Relaxed structures from a DFT study of the asymmetric 61.9° grain boundary (1 -5 5)/(-7 -1 1) (Σ17) in CsCl-type NiAl

They can include metastable forms and reference structures, such as a clean host or a free molecule. Learned potentials proposed many of the starting structures, and made any amorphous part.

A form of the boundary (162 Al and 162 Ni atoms), relaxed in r2SCAN:
324
Lattice="8.0999 0 0.0003 2.025 14.4613 -0.0042 0.0075 3.8081 33.1612" pbc="T T T"
Ni 1.012 7.231 0
Ni 5.062 7.231 0
Al 3.038 8.687 0.19
Al 7.088 8.686 0.195
Ni 5.065 10.123 0.415
Ni 9.11 10.123 0.433
Al 3.038 11.535 0.584
Al 7.088 11.54 0.608
Ni 9.116 12.946 0.797
Ni 5.06 12.951 0.762
Al 3.04 14.307 1.007
Al 7.087 14.294 1.044
Ni 3.045 1.228 1.218
Ni 7.082 1.223 1.243
Al 1.014 2.659 1.4
Al 5.063 2.659 1.418
Ni 3.039 4.063 1.631
Ni 7.089 4.064 1.641
Al 1.014 5.498 1.774
Al 5.064 5.49 1.789
Ni 3.041 6.933 1.962
Ni 7.087 6.93 1.967
Al 5.065 8.381 2.131
Al 9.115 8.379 2.134
Ni 7.091 9.848 2.396
Ni 3.04 9.852 2.386
Al 5.071 11.309 2.578
Al 9.111 11.303 2.593
Ni 3.041 12.674 2.852
Ni 7.092 12.682 2.952
Al 5.067 14.037 3.146
Ni 1.014 0.933 3.176
Ni 5.066 0.944 3.219
Al 9.114 14.035 3.16
Al 3.039 2.319 3.414
Al 7.092 2.32 3.422
Ni 1.015 3.808 3.595
Ni 5.066 3.764 3.637
Al 3.047 5.261 3.801
Al 7.085 5.263 3.808
Ni 1.017 6.697 3.931
Ni 5.065 6.699 3.935
Al 3.041 8.145 4.113
Al 7.091 8.141 4.117
Ni 5.064 9.58 4.21
Ni 9.119 9.571 4.22
Al 3.041 10.876 4.604
Al 7.092 10.857 4.631
Ni 5.074 12.274 4.944
Ni 9.11 12.271 4.954
Al 3.043 13.717 5.124
Al 7.091 13.756 5.236
Al 1.018 2.148 5.374
Ni 3.041 3.47 5.44
Ni 7.092 3.469 5.444
Al 5.066 2.102 5.482
Ni 2.993 0.744 5.667
Ni 7.143 0.743 5.665
Al 1.016 4.978 5.788
Al 5.067 4.972 5.804
Ni 3.044 6.587 5.898
Ni 7.092 6.593 5.908
Al 5.066 8.004 5.962
Al 9.119 7.993 5.974
Al 5.043 10.472 6.698
Al 9.142 10.466 6.702
Ni 3.041 11.792 6.749
Ni 7.092 11.715 6.795
Al 5.128 13.222 7.226
Al 9.056 13.221 7.228
Ni 3.046 4.785 7.413
Ni 7.086 4.787 7.416
Ni 7.09 8.872 7.437
Ni 7.093 15.057 7.399
Ni 3.049 8.831 7.467
Al 3.042 15.052 7.583
Al 3.187 2.391 7.732
Al 6.947 2.391 7.735
Ni 1.02 6.503 7.654
Ni 5.06 6.536 7.652
Al 1.017 4.31 8.493
Al 5.067 4.384 8.552
Al 3.041 6.656 8.829
Al 7.09 6.671 8.813
Ni 3.043 13.006 8.788
Ni 7.092 13.032 8.791
Al 5.071 8.619 9.001
Al 9.114 8.606 8.997
Ni 5.077 14.81 9.072
Ni 9.107 14.809 9.073
Al 3.04 10.618 9.201
Al 7.094 10.634 9.21
Ni 1.015 2.183 9.437
Ni 5.065 2.202 9.458
Ni 3.035 4.21 9.868
Ni 7.1 4.214 9.87
Al 5.07 12.516 9.97
Al 9.115 12.514 9.97
Ni 1.012 6.274 10.201
Ni 5.069 6.314 10.215
Ni 3.044 8.422 10.472
Ni 7.09 8.426 10.472
Al 3.042 14.522 10.509
Al 7.092 14.539 10.503
Al 3.038 2.015 10.836
Al 7.093 2.017 10.836
Ni 5.069 10.26 10.881
Ni 9.115 10.252 10.878
Al 1.016 4 11.227
Al 5.067 4.005 11.23
Ni 3.043 12.171 11.314
Ni 7.092 12.182 11.329
Al 3.041 6.039 11.56
Al 7.092 6.042 11.56
Ni 5.071 14.224 11.846
Ni 9.115 14.222 11.845
Al 1.016 8.02 11.907
Al 5.067 8.032 11.918
Ni 1.015 1.753 12.245
Ni 5.065 1.76 12.251
Al 3.041 9.977 12.327
Al 7.092 9.98 12.328
Ni 3.041 3.752 12.582
Ni 7.092 3.752 12.584
Al 5.065 11.936 12.749
Al 9.119 11.934 12.748
Ni 1.017 5.772 12.94
Ni 5.067 5.775 12.941
Al 3.042 13.913 13.196
Al 7.092 13.916 13.197
Ni 3.039 7.735 13.346
Ni 7.093 7.736 13.349
Al 5.064 15.945 13.617
Al 9.118 15.944 13.617
Ni 5.066 9.685 13.742
Ni 9.117 9.681 13.739
Al 1.017 3.491 14.003
Al 5.066 3.495 14.004
Ni 3.042 11.656 14.136
Ni 7.092 11.658 14.136
Al 3.041 5.468 14.377
Al 7.092 5.468 14.376
Ni 5.067 13.654 14.561
Ni 9.118 13.652 14.559
Al 1.018 7.437 14.771
Al 5.065 7.438 14.772
Ni 3.042 15.652 14.977
Ni 7.091 15.653 14.972
Al 3.041 9.408 15.168
Al 7.092 9.409 15.167
Ni 3.042 3.194 15.395
Ni 7.092 3.195 15.391
Al 5.066 11.384 15.561
Al 9.119 11.383 15.559
Ni 1.017 5.186 15.794
Ni 5.066 5.188 15.792
Al 3.042 13.366 15.971
Al 7.092 13.367 15.97
Ni 3.04 7.154 16.197
Ni 7.091 7.157 16.189
Al 5.067 15.361 16.382
Al 9.117 15.361 16.38
Ni 1.017 9.13 16.581
Ni 5.067 9.13 16.581
Al 1.017 2.899 16.782
Al 5.067 2.899 16.781
Ni 3.042 11.103 16.973
Ni 7.094 11.105 16.966
Al 3.042 4.892 17.192
Al 7.092 4.894 17.192
Ni 5.067 13.072 17.37
Ni 9.117 13.073 17.369
Al 1.015 6.876 17.603
Al 5.068 6.876 17.602
Ni 3.042 15.064 17.771
Ni 7.092 15.065 17.768
Al 3.042 8.851 17.995
Al 7.092 8.852 17.995
Ni 3.043 2.606 18.19
Ni 7.092 2.608 18.185
Al 5.069 10.821 18.391
Al 9.116 10.823 18.391
Ni 1.016 4.607 18.603
Ni 5.067 4.606 18.601
Al 3.042 12.792 18.786
Al 7.093 12.792 18.785
Ni 3.041 6.602 19.026
Ni 7.091 6.604 19.026
Al 5.068 14.765 19.158
Al 9.116 14.768 19.159
Ni 1.017 8.579 19.424
Ni 5.068 8.575 19.42
Al 1.016 2.316 19.546
Al 5.069 2.314 19.545
Ni 3.041 10.523 19.813
Ni 7.094 10.525 19.816
Al 3.042 4.344 19.966
Al 7.092 4.346 19.967
Ni 5.067 12.485 20.221
Ni 9.116 12.488 20.222
Al 1.015 6.326 20.414
Al 5.068 6.323 20.413
Ni 3.042 14.508 20.578
Ni 7.093 14.508 20.58
Al 3.042 8.28 20.835
Al 7.093 8.283 20.835
Ni 5.069 16.5 20.911
Ni 9.118 16.507 20.917
Al 5.067 10.228 21.244
Ni 1.019 4.038 21.318
Ni 5.063 4.036 21.316
Al 9.118 10.239 21.256
Al 3.041 12.218 21.603
Al 7.093 12.221 21.603
Ni 3.042 6.078 21.834
Ni 7.091 6.089 21.848
Al 5.067 14.255 21.932
Al 9.118 14.26 21.935
Ni 1.019 8.008 22.285
Ni 5.065 7.999 22.281
Al 3.04 16.243 22.326
Al 7.096 16.244 22.326
Al 3.042 3.721 22.66
Al 7.092 3.737 22.653
Ni 3.043 9.834 22.69
Ni 7.09 9.838 22.691
Ni 5.065 11.945 22.947
Ni 9.122 11.986 22.961
Al 1.019 5.746 23.192
Al 5.064 5.744 23.192
Ni 3.034 14.045 23.293
Ni 7.099 14.05 23.294
Ni 5.069 16.058 23.704
Ni 9.119 16.077 23.725
Al 3.04 7.626 23.952
Al 7.094 7.642 23.961
Ni 5.057 3.45 24.09
Ni 1.027 3.45 24.089
Al 5.063 9.64 24.161
Al 1.019 9.654 24.165
Al 3.044 11.588 24.349
Al 7.093 11.604 24.334
Ni 3.042 5.228 24.371
Ni 7.091 5.254 24.374
Al 5.067 13.876 24.611
Al 9.117 13.95 24.669
Al 3.187 15.868 25.428
Al 6.947 15.868 25.43
Ni 5.074 11.723 25.51
Ni 9.114 11.757 25.508
Al 7.092 3.208 25.579
Ni 3.044 9.388 25.725
Ni 7.085 9.429 25.695
Ni 3.048 13.473 25.747
Ni 7.087 13.475 25.749
Ni 3.041 3.203 25.763
Al 1.078 5.038 25.934
Al 5.006 5.038 25.937
Ni 3.041 6.545 26.367
Ni 7.093 6.467 26.413
Al 0.991 7.793 26.461
Al 5.091 7.788 26.464
Al 1.014 10.266 27.188
Al 5.068 10.255 27.2
Ni 3.042 11.667 27.255
Ni 7.09 11.673 27.264
Al 5.067 13.288 27.358
Al 9.118 13.282 27.374
Ni 2.991 17.516 27.497
Ni 7.141 17.516 27.495
Ni 3.042 14.791 27.718
Ni 7.093 14.79 27.723
Al 5.067 16.158 27.68
Al 9.116 16.111 27.788
Al 3.042 4.504 27.927
Al 7.09 4.543 28.038
Ni 1.024 5.989 28.208
Ni 5.06 5.985 28.219
Al 3.042 7.402 28.531
Al 7.092 7.384 28.559
Ni 1.015 8.689 28.942
Ni 5.07 8.679 28.952
Al 3.042 10.119 29.045
Al 7.093 10.115 29.049
Ni 5.069 11.561 29.228
Ni 9.116 11.563 29.231
Al 3.048 12.997 29.354
Al 7.087 12.999 29.361
Ni 5.068 14.495 29.525
Ni 9.119 14.452 29.567
Al 3.042 15.94 29.741
Al 7.095 15.941 29.748
Ni 5.068 17.316 29.943
Al 1.02 4.225 30.002
Al 5.066 4.223 30.016
Ni 9.12 17.326 29.986
Ni 3.042 5.577 30.21
Ni 7.093 5.586 30.31
Al 1.023 6.957 30.57
Al 5.063 6.951 30.584
Ni 3.043 8.411 30.766
Ni 7.093 8.407 30.776
Al 1.019 9.881 31.028
Al 5.069 9.879 31.031
Ni 3.047 11.33 31.196
Ni 7.093 11.327 31.2
Al 5.07 12.769 31.373
Al 9.119 12.762 31.388
Ni 3.045 14.196 31.521
Ni 7.095 14.197 31.531
Al 5.07 15.6 31.744
Al 9.119 15.601 31.762
Ni 3.052 17.036 31.919
Ni 7.089 17.031 31.945
Al 3.047 3.966 32.119
Al 7.094 3.952 32.155
Ni 1.018 5.314 32.365
Ni 5.074 5.309 32.401
Al 3.046 6.72 32.554
Al 7.095 6.725 32.578
Ni 1.024 8.136 32.729
Ni 5.068 8.137 32.747
Al 3.046 9.574 32.967
Al 7.095 9.573 32.972

A form of the boundary (156 Al and 156 Ni atoms), relaxed in r2SCAN:
312
Lattice="8.0999 0 -0.0051 2.025 14.4613 0.0096 1.9855 -1.0374 32.0324" pbc="T T T"
Al 5.062 7.231 0
Ni 3.039 8.716 0.225
Ni 7.088 8.702 0.278
Al 5.064 10.127 0.419
Al 9.112 10.13 0.445
Ni 3.046 11.556 0.595
Ni 7.087 11.55 0.656
Al 5.066 12.924 0.823
Al 9.113 12.915 0.868
Ni 3.038 14.299 0.963
Ni 7.091 14.298 1.052
Al 3.042 1.241 1.187
Al 7.081 1.24 1.235
Ni 5.063 2.637 1.447
Ni 1.01 2.65 1.366
Al 3.041 4.071 1.544
Al 7.082 4.082 1.596
Ni 1.021 5.497 1.728
Ni 5.057 5.498 1.782
Al 3.039 6.934 1.887
Al 7.083 6.922 1.936
Ni 5.059 8.384 2.181
Ni 9.11 8.399 2.185
Al 7.081 9.84 2.422
Al 3.039 9.878 2.376
Ni 9.1 11.249 2.732
Ni 5.069 11.263 2.694
Al 3.036 12.631 2.904
Al 7.084 12.631 2.958
Al 1.012 0.915 3.137
Ni 5.077 14.019 3.069
Ni 9.093 14.005 3.116
Al 5.059 0.977 3.297
Ni 3.037 2.371 3.368
Ni 7.08 2.377 3.409
Al 1.003 3.854 3.54
Al 5.063 3.843 3.597
Ni 3.035 5.292 3.685
Ni 7.085 5.31 3.806
Al 9.1 6.711 3.914
Al 5.07 6.681 3.984
Ni 3.043 8.117 3.97
Ni 7.075 8.067 4.066
Al 5.048 9.418 4.388
Al 9.115 9.408 4.407
Ni 7.078 10.793 4.705
Ni 3.027 10.858 4.683
Al 5.066 12.334 4.968
Al 9.089 12.321 4.995
Ni 1.005 2.032 5.132
Ni 3.026 13.805 5.196
Al 3.051 0.783 5.321
Al 7.063 0.776 5.321
Ni 7.082 13.855 5.274
Ni 5.062 2.248 5.447
Al 2.95 3.597 5.469
Al 7.17 3.61 5.539
Ni 9.116 5.178 5.662
Ni 5.013 4.999 5.776
Al 3.039 6.579 5.752
Al 7.042 6.376 6.007
Al 7.06 9.01 6.437
Al 3.026 9.083 6.446
Ni 9.082 10.326 6.529
Ni 5.056 10.359 6.505
Al 3.022 11.918 6.913
Al 7.071 11.905 6.917
Ni 1.039 3.258 7.117
Ni 5.037 7.468 7.107
Ni 9.069 7.505 7.115
Ni 5.046 13.601 7.097
Ni 9.106 13.625 7.117
Al 1.004 0.83 7.381
Al 5.086 0.813 7.446
Ni 2.884 5.05 7.375
Al 3.234 2.866 8.012
Al 6.983 3.043 8.078
Al 5.099 5.167 8.268
Al 8.85 5.27 8.285
Ni 5.032 11.609 8.49
Ni 9.089 11.622 8.486
Al 2.992 7.157 8.654
Al 7.019 7.238 8.691
Ni 7.059 13.347 8.826
Ni 3.02 13.379 8.807
Al 5.01 9.209 8.904
Al 9.087 9.217 8.915
Ni 3.04 0.796 9.069
Ni 7.078 0.848 9.065
Ni 5.089 2.813 9.49
Ni 9.114 2.813 9.463
Al 3.008 11.085 9.639
Al 7.061 11.072 9.634
Ni 2.997 4.819 9.796
Ni 6.993 4.886 9.797
Ni 5.019 6.947 10.072
Ni 9.047 6.95 10.076
Al 5.037 13.146 10.166
Al 9.093 13.171 10.153
Al 0.999 0.632 10.483
Al 5.053 0.625 10.488
Ni 3.005 8.816 10.534
Ni 7.051 8.85 10.566
Al 3.028 2.581 10.825
Al 7.087 2.599 10.841
Ni 5.036 10.776 11.001
Ni 9.085 10.783 11
Al 9.066 4.623 11.142
Al 5.01 4.621 11.166
Al 2.992 6.575 11.514
Al 7.041 6.595 11.541
Ni 3.01 12.81 11.498
Ni 7.066 12.819 11.498
Ni 3.021 0.366 11.9
Ni 7.071 0.374 11.904
Al 5.023 8.541 11.944
Al 9.081 8.546 11.944
Ni 5.049 2.352 12.233
Ni 9.101 2.361 12.212
Al 3.009 10.516 12.395
Al 7.06 10.528 12.403
Ni 2.993 4.341 12.549
Ni 7.046 4.351 12.563
Al 5.036 12.517 12.846
Al 9.086 12.521 12.845
Ni 5.018 6.303 12.963
Ni 9.073 6.304 12.956
Al 0.991 0.085 13.263
Al 5.041 0.082 13.267
Ni 3.005 8.251 13.352
Ni 7.053 8.263 13.358
Al 3.012 2.087 13.646
Al 7.067 2.091 13.648
Ni 5.032 10.235 13.761
Ni 9.086 10.24 13.763
Al 5.026 4.059 14.016
Al 9.079 4.06 14.011
Ni 3.009 12.242 14.193
Ni 7.06 12.244 14.197
Al 3.001 6.012 14.394
Al 7.052 6.018 14.397
Ni 3.01 -0.211 14.63
Ni 7.064 -0.208 14.63
Al 5.031 7.982 14.789
Al 9.083 7.983 14.785
Ni 5.035 1.796 15.041
Ni 9.087 1.797 15.047
Al 3.01 9.96 15.186
Al 7.059 9.963 15.189
Ni 3.002 3.777 15.439
Ni 7.057 3.78 15.433
Al 5.032 11.948 15.601
Al 9.082 11.951 15.602
Ni 5.028 5.738 15.839
Ni 9.081 5.741 15.837
Al 5.033 -0.507 16.017
Al 9.083 -0.507 16.012
Ni 3.009 7.707 16.198
Ni 7.062 7.71 16.195
Al 3.008 1.497 16.433
Al 7.058 1.5 16.433
Ni 5.033 9.668 16.602
Ni 9.088 9.671 16.596
Al 5.032 3.485 16.845
Al 9.08 3.488 16.848
Ni 3.004 11.651 16.987
Ni 7.056 11.652 16.993
Al 3.008 5.465 17.249
Al 7.059 5.466 17.246
Ni 5.026 13.656 17.405
Ni 9.08 13.659 17.405
Al 5.038 7.43 17.637
Al 9.089 7.436 17.641
Ni 5.03 1.204 17.838
Ni 9.081 1.206 17.842
Al 3.011 9.388 18.024
Al 7.064 9.389 18.019
Ni 3.004 3.208 18.272
Ni 7.058 3.213 18.273
Al 5.023 11.357 18.386
Al 9.078 11.361 18.388
Ni 5.037 5.185 18.676
Ni 9.085 5.197 18.682
Al 7.05 13.366 18.767
Al 11.099 13.363 18.771
Ni 3.018 7.144 19.078
Ni 7.073 7.145 19.071
Al 3.004 0.927 19.19
Al 7.054 0.931 19.188
Ni 5.044 9.097 19.471
Ni 9.097 9.107 19.485
Al 5.031 2.92 19.631
Al 9.082 2.932 19.639
Ni 2.99 11.087 19.822
Ni 7.042 11.096 19.801
Al 3.009 4.902 20.09
Al 7.067 4.907 20.091
Ni 5.02 13.074 20.13
Ni 9.069 13.082 20.134
Ni 5.024 0.629 20.537
Ni 9.08 0.638 20.536
Al 5.049 6.853 20.494
Al 9.098 6.873 20.52
Al 3.024 8.825 20.892
Al 7.081 8.827 20.869
Ni 3.005 2.665 21.034
Ni 7.054 2.672 21.034
Al 5.003 10.849 21.193
Al 9.062 10.867 21.21
Ni 5.039 4.598 21.469
Ni 9.086 4.632 21.501
Al 7.037 12.823 21.547
Al 11.091 12.816 21.552
Al 2.997 0.277 21.882
Al 7.053 0.302 21.868
Ni 3.044 6.498 21.958
Ni 7.072 6.501 21.963
Ni 5.097 8.562 22.237
Ni 9.094 8.629 22.239
Al 5.029 2.376 22.4
Al 9.082 2.363 22.395
Ni 7.001 10.635 22.544
Ni 11.076 10.635 22.566
Ni 5.012 12.6 22.969
Ni 9.05 12.652 22.965
Al 3.003 4.231 23.12
Al 7.08 4.239 23.131
Ni 5.032 0.101 23.208
Ni 9.071 0.069 23.227
Al 5.071 6.21 23.344
Al 9.098 6.291 23.38
Ni 3.001 1.826 23.548
Ni 7.058 1.839 23.544
Al 3.241 8.178 23.749
Al 6.991 8.281 23.766
Al 5.107 10.405 23.956
Al 8.856 10.582 24.022
Al 7.004 12.635 24.588
Ni 9.206 8.398 24.659
Al 11.086 12.618 24.654
Ni 2.984 -0.177 24.918
Ni 7.045 -0.153 24.938
Ni 3.022 5.943 24.92
Ni 7.053 5.98 24.928
Ni 11.051 10.19 24.917
Al 5.02 1.543 25.117
Al 9.069 1.53 25.122
Ni 3.009 3.121 25.505
Ni 7.034 3.089 25.529
Al 5.031 4.438 25.598
Al 9.064 4.365 25.588
Al 5.048 7.072 26.028
Al 9.051 6.869 26.283
Ni 7.078 8.449 26.258
Ni 2.974 8.27 26.372
Al 4.92 9.838 26.495
Al 9.14 9.851 26.565
Ni 7.028 11.2 26.587
Al 5.027 12.672 26.714
Al 9.04 12.665 26.714
Ni 5.009 -0.407 26.76
Ni 9.064 -0.357 26.838
Ni 11.085 11.416 26.903
Al 3.001 1.127 27.039
Al 7.024 1.114 27.066
Ni 5.013 2.655 27.329
Ni 9.063 2.59 27.352
Al 2.976 4.04 27.628
Al 7.042 4.03 27.646
Ni 5.015 5.381 27.969
Ni 9.047 5.331 28.065
Al 2.99 6.737 28.121
Al 7.02 6.767 28.05
Ni 5.005 8.138 28.229
Ni 9.055 8.156 28.349
Al 7.028 9.605 28.438
Al 11.088 9.594 28.495
Ni 5.01 11.071 28.626
Ni 9.053 11.077 28.667
Al 7.032 12.471 28.737
Ni 2.997 -0.557 28.919
Al 11.078 12.533 28.897
Ni 7.013 -0.571 28.965
Al 5.006 0.817 29.076
Al 9.055 0.817 29.131
Ni 2.991 2.199 29.302
Ni 7.021 2.185 29.34
Al 5.009 3.608 29.613
Al 9.052 3.57 29.659
Ni 2.98 5.049 29.849
Ni 7.032 5.064 29.854
Al 5.007 6.526 30.098
Al 9.051 6.514 30.147
Ni 7.033 7.95 30.252
Ni 11.069 7.951 30.307
Al 5.008 9.366 30.438
Al 9.05 9.377 30.49
Ni 7.027 10.811 30.588
Ni 11.08 10.798 30.668
Al 5.009 12.208 30.799
Al 9.048 12.207 30.848
Ni 5 -0.85 30.982
Ni 9.052 -0.851 31.071
Al 2.977 0.533 31.167
Al 7.024 0.524 31.211
Ni 5.003 1.898 31.378
Ni 9.044 1.892 31.44
Al 2.978 3.318 31.59
Al 7.026 3.321 31.615
Ni 5.003 4.746 31.756
Ni 9.052 4.732 31.81
Al 2.998 6.193 32.032
